Relaxed structures from a DFT study of an adlayer of PhEt on Mo(110)

They can include metastable forms and reference structures, such as a clean host or a free molecule. Learned potentials proposed many of the starting structures, and made any amorphous part.

A slab (C40H50Mo100), relaxed in rev-vdW-DF2 with the first 50 atoms held:
190
Lattice="13.6343 0 0 -4.5448 12.8545 0 0 0 27.5" pbc="T T F"
Mo 0 0 6
Mo 2.727 0 6
Mo 5.454 0 6
Mo 8.181 0 6
Mo 10.907 0 6
Mo -0.909 2.571 6
Mo 1.818 2.571 6
Mo 4.545 2.571 6
Mo 7.272 2.571 6
Mo 9.998 2.571 6
Mo -1.818 5.142 6
Mo 0.909 5.142 6
Mo 3.636 5.142 6
Mo 6.363 5.142 6
Mo 9.089 5.142 6
Mo -2.727 7.713 6
Mo 0 7.713 6
Mo 2.727 7.713 6
Mo 5.454 7.713 6
Mo 8.181 7.713 6
Mo -3.636 10.284 6
Mo -0.909 10.284 6
Mo 1.818 10.284 6
Mo 4.545 10.284 6
Mo 7.272 10.284 6
Mo 0.909 1.286 8.226
Mo 3.636 1.286 8.226
Mo 6.363 1.286 8.226
Mo 9.089 1.286 8.226
Mo 11.816 1.286 8.226
Mo 0 3.856 8.226
Mo 2.727 3.856 8.226
Mo 5.454 3.856 8.226
Mo 8.181 3.856 8.226
Mo 10.907 3.856 8.226
Mo -0.909 6.427 8.226
Mo 1.818 6.427 8.226
Mo 4.545 6.427 8.226
Mo 7.272 6.427 8.226
Mo 9.999 6.427 8.226
Mo -1.818 8.998 8.226
Mo 0.909 8.998 8.226
Mo 3.636 8.998 8.226
Mo 6.363 8.998 8.226
Mo 9.089 8.998 8.226
Mo -2.727 11.569 8.226
Mo 0 11.569 8.226
Mo 2.727 11.569 8.226
Mo 5.454 11.569 8.226
Mo 8.181 11.569 8.226
Mo 8.169 0.02 10.434
Mo 1.828 2.577 10.429
Mo 3.643 5.144 10.428
Mo 11.81 5.145 10.436
Mo -0.01 7.717 10.426
Mo 5.45 7.715 10.428
Mo 1.821 10.276 10.434
Mo 7.278 10.285 10.433
Mo 9.081 12.841 10.427
Mo 2.704 0.006 10.458
Mo 10.885 0.019 10.46
Mo 4.559 2.578 10.475
Mo 7.29 2.562 10.456
Mo 9.982 2.595 10.455
Mo 12.718 2.583 10.468
Mo 0.911 5.139 10.464
Mo 6.356 5.129 10.469
Mo 9.095 5.149 10.472
Mo 2.726 7.706 10.468
Mo 8.172 7.728 10.454
Mo 10.914 7.69 10.454
Mo -3.608 10.269 10.48
Mo -0.885 10.285 10.46
Mo 4.544 10.283 10.467
Mo 0.895 12.848 10.481
Mo 11.796 1.257 12.543
Mo 1.82 6.398 12.545
Mo 5.494 11.57 12.549
Mo -0.045 3.846 12.581
Mo 5.463 3.841 12.565
Mo 8.202 3.895 12.627
Mo 7.277 6.453 12.619
Mo 9.98 6.464 12.602
Mo 3.642 8.987 12.644
Mo 9.106 9.04 12.556
Mo -2.731 11.601 12.586
Mo -0.026 11.568 12.577
Mo 2.725 11.564 12.64
Mo 8.166 11.582 12.569
Mo 9.068 1.249 12.722
Mo 0.87 1.296 12.678
Mo 3.64 1.299 12.737
Mo 6.335 1.296 12.744
Mo 2.708 3.828 12.672
Mo 10.933 3.855 12.675
Mo -0.899 6.447 12.656
Mo 4.53 6.413 12.7
Mo 0.893 8.981 12.681
Mo 6.364 9.022 12.733
Mo -1.836 9.02 12.754
H 8.628 3.619 14.509
C 4.236 12.309 14.484
H 10.875 2.547 14.633
C 0.928 2.855 14.621
C 0.709 7.284 14.617
C 1.793 12.523 14.642
C 2.027 0.663 14.714
C 9.558 4.287 14.706
C 6.076 6.398 14.744
C 6.903 7.608 14.719
H 5.127 11.679 14.718
C -0.568 6.615 14.823
C -1.754 7.431 14.75
C 4.049 7.797 14.769
C 4.88 8.996 14.758
C -0.392 9.492 14.832
C 2.941 11.642 14.756
C 3.337 1.293 14.893
C 0.797 1.414 14.857
C 3.393 2.747 14.886
H 0.027 3.449 14.877
C 2.205 3.547 14.852
C 4.653 6.499 14.915
H 1.59 6.67 14.885
C 0.819 8.717 14.868
C -1.718 8.891 14.915
C 6.316 8.915 14.934
C 6.516 1.101 14.967
H 0.829 12.11 14.975
H -2.566 12.463 15.031
C 8.958 0.809 15.056
C 10.74 3.549 15.077
H 6.519 5.456 15.08
H 10.95 6.973 15.089
H 7.938 7.539 15.064
H 3.052 7.899 15.188
H 4.431 9.892 15.18
H -0.333 10.525 15.197
H 4.311 3.208 15.269
H -0.606 5.657 15.341
H 12.358 1.29 15.444
C 7.81 1.528 15.411
H 2.193 4.503 15.382
H 4.115 5.704 15.433
H 1.684 9.14 15.38
H 2.877 10.782 15.429
H 8.66 12.602 15.391
H 4.068 0.74 15.486
H 5.685 1.602 15.462
H 8.275 5.858 15.487
H 9.892 1.018 15.585
C 9.223 5.357 15.612
H 9.918 9.013 15.64
H 8.077 9.963 15.561
H -2.894 10.568 15.599
C 13.324 0.807 15.686
C -2.746 9.502 15.843
H 6.595 10.884 15.757
C 7.021 9.873 15.869
C 11.492 3.883 16.217
H 7.17 3.394 16.289
C 7.833 2.542 16.526
H 12.355 3.268 16.478
H 8.844 2.939 16.681
C 9.963 5.646 16.738
C 11.135 4.922 17.066
C -0.036 0.886 17.195
C -2.384 9.353 17.326
C 6.933 9.433 17.336
H 9.617 6.443 17.405
H 0.866 0.308 17.453
H 0.135 1.923 17.523
H 7.397 8.444 17.48
H -2.249 8.293 17.591
H -1.443 9.876 17.557
H 5.885 9.361 17.665
H 12.754 0.478 17.774
H 6.334 1.505 17.755
C 7.363 1.884 17.836
H -3.173 9.771 17.971
H 7.45 10.149 17.994
H 8.015 1.038 18.101
H -0.762 4.679 18.286
C -1.723 5.219 18.32
H -1.473 6.295 18.353
H 7.397 2.614 18.658
H 10.929 3.758 19.608
C 11.15 4.836 19.596
H 10.192 5.373 19.663
H 11.736 5.078 20.495

A slab (C40H50Mo100), relaxed in rev-vdW-DF2 with the first 50 atoms held:
190
Lattice="13.6343 0 0 -4.5448 12.8545 0 0 0 27.5" pbc="T T F"
Mo 0 0 6
Mo 2.727 0 6
Mo 5.454 0 6
Mo 8.181 0 6
Mo 10.907 0 6
Mo -0.909 2.571 6
Mo 1.818 2.571 6
Mo 4.545 2.571 6
Mo 7.272 2.571 6
Mo 9.998 2.571 6
Mo -1.818 5.142 6
Mo 0.909 5.142 6
Mo 3.636 5.142 6
Mo 6.363 5.142 6
Mo 9.089 5.142 6
Mo -2.727 7.713 6
Mo 0 7.713 6
Mo 2.727 7.713 6
Mo 5.454 7.713 6
Mo 8.181 7.713 6
Mo -3.636 10.284 6
Mo -0.909 10.284 6
Mo 1.818 10.284 6
Mo 4.545 10.284 6
Mo 7.272 10.284 6
Mo 0.909 1.286 8.226
Mo 3.636 1.286 8.226
Mo 6.363 1.286 8.226
Mo 9.089 1.286 8.226
Mo 11.816 1.286 8.226
Mo 0 3.856 8.226
Mo 2.727 3.856 8.226
Mo 5.454 3.856 8.226
Mo 8.181 3.856 8.226
Mo 10.907 3.856 8.226
Mo -0.909 6.427 8.226
Mo 1.818 6.427 8.226
Mo 4.545 6.427 8.226
Mo 7.272 6.427 8.226
Mo 9.999 6.427 8.226
Mo -1.818 8.998 8.226
Mo 0.909 8.998 8.226
Mo 3.636 8.998 8.226
Mo 6.363 8.998 8.226
Mo 9.089 8.998 8.226
Mo -2.727 11.569 8.226
Mo 0 11.569 8.226
Mo 2.727 11.569 8.226
Mo 5.454 11.569 8.226
Mo 8.181 11.569 8.226
Mo 8.169 0.021 10.434
Mo 1.828 2.576 10.429
Mo 3.643 5.144 10.428
Mo 11.81 5.145 10.436
Mo -0.01 7.717 10.426
Mo 5.45 7.715 10.428
Mo 1.821 10.276 10.434
Mo 7.278 10.285 10.433
Mo 9.082 12.84 10.427
Mo 2.704 0.006 10.458
Mo 10.885 0.019 10.46
Mo 4.559 2.578 10.475
Mo 7.29 2.562 10.456
Mo 9.982 2.595 10.455
Mo 12.718 2.583 10.467
Mo 0.911 5.139 10.464
Mo 6.355 5.129 10.469
Mo 9.095 5.149 10.472
Mo -2.72 7.69 10.454
Mo 2.726 7.707 10.468
Mo 8.172 7.728 10.454
Mo -3.608 10.269 10.481
Mo -0.885 10.285 10.46
Mo 4.544 10.283 10.467
Mo 0.895 12.848 10.481
Mo 11.797 1.256 12.542
Mo 1.82 6.398 12.546
Mo 5.494 11.571 12.548
Mo -0.045 3.846 12.58
Mo 5.463 3.842 12.565
Mo 8.202 3.896 12.627
Mo 7.277 6.453 12.618
Mo 9.98 6.464 12.603
Mo 3.642 8.987 12.644
Mo 9.106 9.039 12.556
Mo -2.731 11.6 12.586
Mo -0.026 11.568 12.577
Mo 2.725 11.564 12.64
Mo 8.167 11.582 12.569
Mo 0.87 1.296 12.678
Mo 3.64 1.299 12.737
Mo 6.335 1.296 12.744
Mo 9.068 1.25 12.723
Mo 2.708 3.828 12.672
Mo 10.934 3.855 12.675
Mo -0.899 6.447 12.657
Mo 4.53 6.413 12.7
Mo 0.892 8.981 12.68
Mo 6.364 9.023 12.732
Mo -1.836 9.019 12.755
H 8.628 3.628 14.509
C 4.237 12.31 14.485
H 10.88 2.562 14.618
C 0.929 2.856 14.62
C 0.709 7.282 14.617
C 1.794 12.523 14.643
C 2.025 0.663 14.715
C 9.556 4.296 14.713
C 6.076 6.399 14.743
C 6.904 7.608 14.718
H 5.128 11.681 14.719
C -0.568 6.613 14.824
C -1.754 7.428 14.75
C 4.05 7.798 14.769
C 4.882 8.997 14.759
C -0.392 9.49 14.83
C 2.943 11.642 14.757
C 3.336 1.292 14.894
C 0.797 1.415 14.857
C 3.393 2.745 14.886
H 0.029 3.45 14.875
C 2.206 3.546 14.852
C 4.654 6.5 14.915
H 1.59 6.668 14.886
C 0.818 8.715 14.867
C -1.718 8.888 14.915
C 6.317 8.915 14.933
C 6.516 1.101 14.967
H 0.83 12.109 14.975
H -2.569 12.462 15.032
C 8.958 0.81 15.055
C 10.74 3.559 15.075
H 6.519 5.456 15.078
H 10.95 6.969 15.091
H 7.939 7.538 15.062
H 3.053 7.901 15.188
H 4.433 9.893 15.181
H -0.334 10.522 15.195
H 4.312 3.206 15.269
H -0.606 5.655 15.342
H 12.357 1.293 15.44
C 7.81 1.528 15.41
H 2.196 4.502 15.383
H 4.115 5.705 15.433
H 1.683 9.138 15.38
H 2.878 10.782 15.429
H 8.657 12.605 15.393
H 4.067 0.738 15.486
H 5.684 1.601 15.463
H 8.272 5.861 15.504
H 9.893 1.021 15.583
C 9.22 5.359 15.626
H 8.081 9.965 15.552
H -2.893 10.563 15.609
C 13.321 0.811 15.686
H 9.922 9.006 15.652
C -2.742 9.496 15.85
H 6.599 10.885 15.753
C 7.026 9.874 15.865
C 11.492 3.884 16.218
H 7.172 3.398 16.284
C 7.832 2.544 16.523
H 12.358 3.27 16.472
H 8.844 2.939 16.679
C 9.959 5.638 16.756
C 11.129 4.911 17.078
C -0.04 0.893 17.195
C -2.367 9.344 17.329
C 6.946 9.436 17.333
H 9.612 6.427 17.432
H 0.858 0.312 17.456
H 0.134 1.931 17.52
H 7.411 8.447 17.475
H -2.218 8.284 17.586
H -1.431 9.876 17.557
H 5.899 9.364 17.667
H 12.747 0.49 17.774
H 6.329 1.515 17.752
C 7.359 1.891 17.834
H -3.157 9.748 17.983
H 7.465 10.153 17.987
H 8.008 1.044 18.102
H -0.724 4.771 18.255
C -1.746 5.173 18.35
H -1.642 6.261 18.504
H 7.393 2.622 18.655
H 11.123 3.46 19.462
C 11.204 4.551 19.576
H 10.186 4.95 19.702
H 11.768 4.761 20.497

A slab (C40H50Mo100), relaxed in rev-vdW-DF2 with the first 50 atoms held:
190
Lattice="13.6343 0 0 -4.5448 12.8545 0 0 0 27.5" pbc="T T F"
Mo 0 0 6
Mo 2.727 0 6
Mo 5.454 0 6
Mo 8.181 0 6
Mo 10.907 0 6
Mo -0.909 2.571 6
Mo 1.818 2.571 6
Mo 4.545 2.571 6
Mo 7.272 2.571 6
Mo 9.998 2.571 6
Mo -1.818 5.142 6
Mo 0.909 5.142 6
Mo 3.636 5.142 6
Mo 6.363 5.142 6
Mo 9.089 5.142 6
Mo -2.727 7.713 6
Mo 0 7.713 6
Mo 2.727 7.713 6
Mo 5.454 7.713 6
Mo 8.181 7.713 6
Mo -3.636 10.284 6
Mo -0.909 10.284 6
Mo 1.818 10.284 6
Mo 4.545 10.284 6
Mo 7.272 10.284 6
Mo 0.909 1.286 8.226
Mo 3.636 1.286 8.226
Mo 6.363 1.286 8.226
Mo 9.089 1.286 8.226
Mo 11.816 1.286 8.226
Mo 0 3.856 8.226
Mo 2.727 3.856 8.226
Mo 5.454 3.856 8.226
Mo 8.181 3.856 8.226
Mo 10.907 3.856 8.226
Mo -0.909 6.427 8.226
Mo 1.818 6.427 8.226
Mo 4.545 6.427 8.226
Mo 7.272 6.427 8.226
Mo 9.999 6.427 8.226
Mo -1.818 8.998 8.226
Mo 0.909 8.998 8.226
Mo 3.636 8.998 8.226
Mo 6.363 8.998 8.226
Mo 9.089 8.998 8.226
Mo -2.727 11.569 8.226
Mo 0 11.569 8.226
Mo 2.727 11.569 8.226
Mo 5.454 11.569 8.226
Mo 8.181 11.569 8.226
Mo 8.17 0.02 10.434
Mo 1.828 2.577 10.429
Mo 3.643 5.144 10.428
Mo 11.81 5.145 10.436
Mo -0.01 7.717 10.426
Mo 5.45 7.715 10.428
Mo 1.821 10.276 10.434
Mo 7.278 10.285 10.434
Mo 9.081 12.841 10.427
Mo 2.704 0.006 10.458
Mo 10.885 0.019 10.46
Mo 4.559 2.578 10.475
Mo 7.29 2.562 10.456
Mo 9.982 2.595 10.455
Mo 12.718 2.584 10.468
Mo 0.911 5.139 10.464
Mo 6.356 5.129 10.469
Mo 9.095 5.149 10.472
Mo 2.726 7.706 10.468
Mo 8.172 7.728 10.454
Mo 10.914 7.69 10.454
Mo -3.608 10.269 10.48
Mo -0.885 10.285 10.46
Mo 4.545 10.283 10.467
Mo 0.895 12.848 10.48
Mo 11.796 1.258 12.543
Mo 1.82 6.399 12.545
Mo 5.494 11.57 12.549
Mo -0.046 3.847 12.581
Mo 5.463 3.841 12.565
Mo 8.202 3.893 12.626
Mo 7.278 6.453 12.619
Mo 9.98 6.464 12.602
Mo 3.642 8.987 12.644
Mo 9.107 9.04 12.556
Mo -2.731 11.601 12.586
Mo -0.026 11.568 12.577
Mo 2.725 11.563 12.64
Mo 8.166 11.583 12.569
Mo 9.068 1.248 12.722
Mo 0.87 1.296 12.677
Mo 3.64 1.299 12.737
Mo 6.335 1.296 12.743
Mo 2.708 3.828 12.672
Mo 10.933 3.856 12.676
Mo -0.899 6.448 12.655
Mo 4.53 6.413 12.7
Mo 0.893 8.981 12.68
Mo 6.364 9.022 12.733
Mo -1.835 9.02 12.754
H 8.63 3.615 14.511
C 4.235 12.308 14.484
C 0.928 2.854 14.62
C 0.712 7.287 14.616
C 1.792 12.523 14.641
C 2.027 0.663 14.713
H 10.87 2.537 14.65
C 9.56 4.281 14.707
C 6.077 6.398 14.744
C -1.751 7.435 14.75
C 6.904 7.608 14.72
H 5.126 11.678 14.719
C -0.565 6.619 14.821
C 4.049 7.797 14.769
C 4.88 8.996 14.758
C -0.389 9.495 14.831
C 2.94 11.641 14.756
C 3.337 1.293 14.893
C 0.797 1.414 14.857
C 3.393 2.746 14.886
H 0.027 3.448 14.876
C 2.204 3.546 14.852
C 4.654 6.498 14.915
H 1.593 6.672 14.885
C 0.821 8.72 14.868
C -1.715 8.894 14.915
C 6.316 8.914 14.934
C 6.515 1.101 14.966
H 0.828 12.11 14.973
H -2.567 12.462 15.03
C 8.957 0.807 15.057
C 10.74 3.543 15.081
H 6.519 5.455 15.08
H 10.953 6.977 15.087
H 7.938 7.538 15.065
H 3.053 7.899 15.189
H 4.431 9.891 15.181
H -0.33 10.528 15.196
H 4.311 3.208 15.269
H -0.603 5.66 15.338
H 12.359 1.29 15.444
C 7.809 1.527 15.411
H 2.193 4.503 15.382
H 4.115 5.704 15.432
H 1.687 9.143 15.379
H 2.876 10.782 15.429
H 8.658 12.602 15.388
H 4.067 0.74 15.486
H 5.683 1.602 15.461
H 8.276 5.853 15.484
H 9.89 1.015 15.587
C 9.227 5.356 15.607
H 9.921 9.017 15.64
H 8.078 9.961 15.561
H -2.892 10.572 15.593
C 13.324 0.806 15.685
C -2.743 9.507 15.841
H 6.597 10.885 15.754
C 7.022 9.873 15.868
C 11.499 3.891 16.214
H 7.172 3.397 16.285
C 7.83 2.542 16.525
H 12.363 3.277 16.478
H 8.842 2.937 16.684
C 9.975 5.66 16.724
C 11.152 4.943 17.05
C -0.035 0.882 17.194
C -2.382 9.365 17.326
C 6.932 9.436 17.336
H 9.631 6.464 17.383
H 0.867 0.304 17.45
H 0.135 1.92 17.523
H 7.393 8.446 17.482
H -2.254 8.306 17.598
H -1.439 9.884 17.555
H 6.322 1.514 17.749
H 5.883 9.367 17.665
H 12.755 0.474 17.773
C 7.352 1.889 17.834
H -3.17 9.791 17.967
H 7.45 10.153 17.993
H 8 1.04 18.103
H -1.346 6.331 18.218
H -0.756 4.669 18.276
C -1.676 5.277 18.274
H 7.386 2.62 18.656
C 11.192 5.057 19.585
H 10.281 5.671 19.623
H 10.889 4.004 19.686
H -1.823 5.322 20.454

A slab (C40H50Mo100), relaxed in rev-vdW-DF2 with the first 50 atoms held:
190
Lattice="13.6343 0 0 -4.5448 12.8545 0 0 0 27.5" pbc="T T F"
Mo 0 0 6
Mo 2.727 0 6
Mo 5.454 0 6
Mo 8.181 0 6
Mo 10.907 0 6
Mo -0.909 2.571 6
Mo 1.818 2.571 6
Mo 4.545 2.571 6
Mo 7.272 2.571 6
Mo 9.998 2.571 6
Mo -1.818 5.142 6
Mo 0.909 5.142 6
Mo 3.636 5.142 6
Mo 6.363 5.142 6
Mo 9.089 5.142 6
Mo -2.727 7.713 6
Mo 0 7.713 6
Mo 2.727 7.713 6
Mo 5.454 7.713 6
Mo 8.181 7.713 6
Mo -3.636 10.284 6
Mo -0.909 10.284 6
Mo 1.818 10.284 6
Mo 4.545 10.284 6
Mo 7.272 10.284 6
Mo 0.909 1.286 8.226
Mo 3.636 1.286 8.226
Mo 6.363 1.286 8.226
Mo 9.089 1.286 8.226
Mo 11.816 1.286 8.226
Mo 0 3.856 8.226
Mo 2.727 3.856 8.226
Mo 5.454 3.856 8.226
Mo 8.181 3.856 8.226
Mo 10.907 3.856 8.226
Mo -0.909 6.427 8.226
Mo 1.818 6.427 8.226
Mo 4.545 6.427 8.226
Mo 7.272 6.427 8.226
Mo 9.999 6.427 8.226
Mo -1.818 8.998 8.226
Mo 0.909 8.998 8.226
Mo 3.636 8.998 8.226
Mo 6.363 8.998 8.226
Mo 9.089 8.998 8.226
Mo -2.727 11.569 8.226
Mo 0 11.569 8.226
Mo 2.727 11.569 8.226
Mo 5.454 11.569 8.226
Mo 8.181 11.569 8.226
Mo 8.169 0.02 10.434
Mo 1.828 2.576 10.429
Mo 3.643 5.144 10.428
Mo 11.81 5.145 10.436
Mo -0.01 7.717 10.426
Mo 5.45 7.715 10.428
Mo 1.821 10.276 10.434
Mo 7.278 10.285 10.433
Mo 9.081 12.84 10.427
Mo 2.704 0.006 10.458
Mo 10.885 0.019 10.46
Mo 4.559 2.578 10.475
Mo 7.29 2.562 10.456
Mo 9.982 2.595 10.455
Mo 12.718 2.583 10.468
Mo 0.911 5.139 10.464
Mo 6.355 5.129 10.469
Mo 9.095 5.149 10.472
Mo -2.72 7.69 10.454
Mo 2.726 7.707 10.468
Mo 8.173 7.728 10.454
Mo -3.608 10.269 10.48
Mo -0.885 10.285 10.46
Mo 4.544 10.283 10.467
Mo 0.895 12.848 10.481
Mo 11.797 1.256 12.542
Mo 1.82 6.398 12.546
Mo 5.494 11.57 12.549
Mo -0.045 3.847 12.58
Mo 5.463 3.841 12.565
Mo 8.202 3.895 12.627
Mo 7.277 6.453 12.619
Mo 9.98 6.464 12.603
Mo 3.642 8.987 12.644
Mo 9.106 9.039 12.556
Mo -2.731 11.6 12.586
Mo -0.026 11.568 12.577
Mo 2.725 11.563 12.64
Mo 8.167 11.582 12.569
Mo 9.068 1.249 12.723
Mo 0.871 1.296 12.678
Mo 3.64 1.298 12.737
Mo 6.335 1.296 12.745
Mo 2.708 3.828 12.672
Mo 10.933 3.855 12.675
Mo -0.899 6.447 12.657
Mo 4.53 6.413 12.7
Mo 0.893 8.98 12.68
Mo 6.364 9.022 12.733
Mo -1.836 9.019 12.754
H 8.627 3.624 14.511
C 4.238 12.31 14.484
H 10.879 2.557 14.622
C 0.93 2.857 14.62
C 0.71 7.284 14.617
C 1.795 12.524 14.643
C 2.027 0.664 14.715
C 9.556 4.292 14.712
C 6.077 6.397 14.744
C 6.905 7.607 14.718
H 5.129 11.68 14.718
C -0.567 6.615 14.823
C -1.753 7.431 14.751
C 4.05 7.797 14.769
C 4.882 8.996 14.759
C -0.391 9.492 14.83
C 2.944 11.642 14.756
C 3.338 1.294 14.894
C 0.798 1.416 14.858
C 3.395 2.747 14.886
H 0.03 3.451 14.875
C 2.207 3.548 14.852
C 4.654 6.498 14.915
H 1.591 6.67 14.885
C 0.82 8.717 14.867
C -1.717 8.891 14.915
C 6.318 8.914 14.933
C 6.518 1.101 14.967
H 0.831 12.11 14.976
H -2.567 12.464 15.033
C 8.96 0.809 15.055
C 10.74 3.555 15.075
H 6.519 5.454 15.078
H 10.951 6.973 15.091
H 7.939 7.536 15.062
H 3.053 7.9 15.188
H 4.433 9.892 15.181
H -0.332 10.525 15.194
H 4.313 3.208 15.268
H -0.605 5.657 15.341
H 12.358 1.292 15.441
C 7.812 1.528 15.411
H 2.196 4.504 15.382
H 4.115 5.704 15.433
H 1.685 9.141 15.38
H 2.879 10.783 15.429
H 8.66 12.604 15.393
H 4.069 0.74 15.486
H 5.687 1.603 15.464
H 8.274 5.859 15.503
H 9.895 1.019 15.583
C 9.222 5.357 15.623
H 9.921 9.011 15.647
H 8.08 9.963 15.554
H -2.895 10.568 15.596
C 13.323 0.81 15.686
C -2.743 9.503 15.844
H 6.598 10.883 15.755
C 7.026 9.872 15.866
C 11.495 3.883 16.215
H 7.172 3.392 16.294
C 7.836 2.539 16.528
H 12.361 3.269 16.469
H 8.847 2.937 16.683
C 9.965 5.641 16.75
C 11.138 4.917 17.071
C -0.039 0.893 17.196
C -2.373 9.361 17.326
C 6.944 9.432 17.334
H 9.621 6.434 17.423
H 0.861 0.314 17.457
H 0.133 1.931 17.521
H 7.41 8.444 17.476
H -2.231 8.302 17.593
H -1.434 9.889 17.551
H 5.896 9.358 17.666
H 12.749 0.488 17.774
H 6.339 1.5 17.757
C 7.368 1.879 17.837
H -3.162 9.776 17.973
H 7.461 10.149 17.99
H 8.021 1.032 18.098
H -0.721 4.747 18.25
C -1.726 5.194 18.332
H -1.576 6.282 18.443
H 7.404 2.606 18.662
H 11.081 3.556 19.511
C 11.203 4.648 19.582
H 10.201 5.088 19.693
H 11.777 4.872 20.492

A slab (C48H60Mo100), relaxed in rev-vdW-DF2 with the first 50 atoms held:
208
Lattice="13.6343 0 0 -4.5448 12.8545 0 0 0 27.5" pbc="T T F"
Mo 0 0 6
Mo 2.727 0 6
Mo 5.454 0 6
Mo 8.181 0 6
Mo 10.907 0 6
Mo -0.909 2.571 6
Mo 1.818 2.571 6
Mo 4.545 2.571 6
Mo 7.272 2.571 6
Mo 9.998 2.571 6
Mo -1.818 5.142 6
Mo 0.909 5.142 6
Mo 3.636 5.142 6
Mo 6.363 5.142 6
Mo 9.089 5.142 6
Mo -2.727 7.713 6
Mo 0 7.713 6
Mo 2.727 7.713 6
Mo 5.454 7.713 6
Mo 8.181 7.713 6
Mo -3.636 10.284 6
Mo -0.909 10.284 6
Mo 1.818 10.284 6
Mo 4.545 10.284 6
Mo 7.272 10.284 6
Mo 0.909 1.286 8.226
Mo 3.636 1.286 8.226
Mo 6.363 1.286 8.226
Mo 9.089 1.286 8.226
Mo 11.816 1.286 8.226
Mo 0 3.856 8.226
Mo 2.727 3.856 8.226
Mo 5.454 3.856 8.226
Mo 8.181 3.856 8.226
Mo 10.907 3.856 8.226
Mo -0.909 6.427 8.226
Mo 1.818 6.427 8.226
Mo 4.545 6.427 8.226
Mo 7.272 6.427 8.226
Mo 9.999 6.427 8.226
Mo -1.818 8.998 8.226
Mo 0.909 8.998 8.226
Mo 3.636 8.998 8.226
Mo 6.363 8.998 8.226
Mo 9.089 8.998 8.226
Mo -2.727 11.569 8.226
Mo 0 11.569 8.226
Mo 2.727 11.569 8.226
Mo 5.454 11.569 8.226
Mo 8.181 11.569 8.226
Mo 2.731 0.006 10.446
Mo 8.169 0.016 10.429
Mo 1.83 2.562 10.432
Mo 3.648 5.136 10.418
Mo -1.816 5.155 10.407
Mo -0.008 7.727 10.428
Mo 5.467 7.715 10.441
Mo 8.175 7.725 10.438
Mo 1.807 10.258 10.428
Mo 4.54 10.299 10.433
Mo 7.289 10.29 10.426
Mo 9.061 12.832 10.436
Mo 10.896 0.018 10.475
Mo -0.909 2.584 10.461
Mo 4.572 2.572 10.469
Mo 7.288 2.572 10.465
Mo 9.992 2.585 10.459
Mo 0.904 5.137 10.469
Mo 6.368 5.135 10.499
Mo 9.077 5.168 10.505
Mo 2.72 7.709 10.466
Mo 10.899 7.708 10.472
Mo -3.621 10.289 10.48
Mo -0.908 10.284 10.469
Mo 0.913 12.832 10.469
Mo 1.809 6.384 12.539
Mo 0.861 1.29 12.554
Mo 3.686 1.293 12.624
Mo 2.709 3.75 12.628
Mo 8.232 3.839 12.643
Mo 0.045 3.871 12.611
Mo 5.519 3.86 12.615
Mo 10.954 3.855 12.607
Mo -0.93 6.413 12.628
Mo 4.475 6.358 12.633
Mo 9.958 6.492 12.614
Mo 6.316 8.951 12.582
Mo 9.114 9.084 12.614
Mo 2.72 11.48 12.589
Mo 5.479 11.539 12.562
Mo -2.739 11.641 12.647
Mo -0.005 11.575 12.599
Mo 8.956 1.178 12.682
Mo 6.288 1.281 12.749
Mo 11.797 1.323 12.658
Mo 0.872 8.946 12.706
Mo -1.825 9.025 12.737
Mo 3.663 8.963 12.652
Mo 8.087 11.597 12.674
Mo 7.301 6.513 12.887
H 10.691 1.569 14.336
C 1.427 2.655 14.388
H 3.188 1.358 14.516
H 0.807 1.661 14.489
H 8.779 3.194 14.451
C 9.851 3.629 14.504
C 0.565 7.14 14.507
C 4.069 12.134 14.514
C 1.619 12.186 14.481
C 2.895 2.485 14.554
C 10.971 2.647 14.618
C -1.885 7.352 14.608
C 6.612 8.03 14.648
H 9.31 9.537 14.605
C 9.145 10.682 14.553
H -2.299 11.067 14.629
C 5.613 5.758 14.675
C 4.114 7.742 14.724
C 5.25 8.651 14.661
C 2.826 11.368 14.704
H 0.649 11.688 14.712
C 4.298 6.328 14.841
C -0.733 6.486 14.753
H 1.424 6.49 14.788
H 4.991 11.575 14.783
H 10.783 6.929 14.924
C -3.305 11.476 14.902
C 6.176 0.737 14.951
C 8.634 0.665 15.021
H 5.695 4.704 14.999
C 6.802 6.595 15.001
C 0.708 8.532 14.986
C -1.748 8.776 14.969
H -0.251 3.86 15.089
H 3.174 8.128 15.122
H 7.027 10.532 15.119
C 0.824 3.69 15.203
H 3.494 5.703 15.228
H 7.364 8.644 15.156
C 7.929 11.13 15.23
H 9.188 5.517 15.286
C -0.449 9.259 15.327
H 5.157 9.562 15.267
H 2.809 10.479 15.34
C 7.415 1.296 15.356
H -0.814 5.611 15.394
H 5.273 1.088 15.456
C 9.902 4.714 15.459
H 1.62 8.814 15.52
H -2.591 9.202 15.518
H 9.502 0.969 15.607
C 3.514 3.091 15.714
C 11.706 2.634 15.861
H 4.552 2.833 15.94
C -3.32 12.419 15.933
H 12.402 1.806 16.018
H 6.73 3.227 16.021
H -0.872 11.271 16.063
H 2.153 0.089 16.182
C 1.495 4.297 16.244
C 7.954 12.042 16.298
C 7.401 2.42 16.362
C 7.395 6.39 16.39
C -0.342 10.354 16.366
H 8.403 2.861 16.465
H 8.38 6.887 16.453
H 0.715 10.629 16.503
C 2.841 3.948 16.558
C 10.705 4.706 16.565
H 7.565 5.318 16.58
H 5.846 11.818 16.649
C -4.482 12.686 16.65
C 11.572 3.598 16.83
H 0.976 5.039 16.859
C 6.736 12.202 17.171
H 10.67 5.545 17.27
H 11.096 0.417 17.367
H 5.483 6.526 17.447
H 6.386 8.053 17.389
H 0.087 0.523 17.496
C 6.491 6.962 17.492
H -1.994 9.692 17.648
H 5.928 1.508 17.714
C 6.948 1.92 17.743
H 4.579 4.362 17.739
C -0.913 9.882 17.713
C 3.486 4.484 17.808
H 3.294 5.57 17.891
H -0.421 8.954 18.043
H 7.621 1.128 18.11
H -0.495 2.81 18.063
C 12.287 3.504 18.151
H 7.054 10.385 18.341
H -0.922 4.49 18.412
H 6.963 2.744 18.473
H 6.911 6.753 18.488
H -0.751 10.65 18.484
C 6.892 11.461 18.508
H 3.189 2.705 19.032
H 10.944 2.05 19.075
C 2.972 3.784 19.074
H 5.991 11.581 19.127
H 7.752 11.845 19.076
H 1.882 3.902 19.175
C 11.354 3.05 19.284
H 10.504 3.74 19.394
H 3.446 4.196 19.977
H 11.887 3.008 20.246
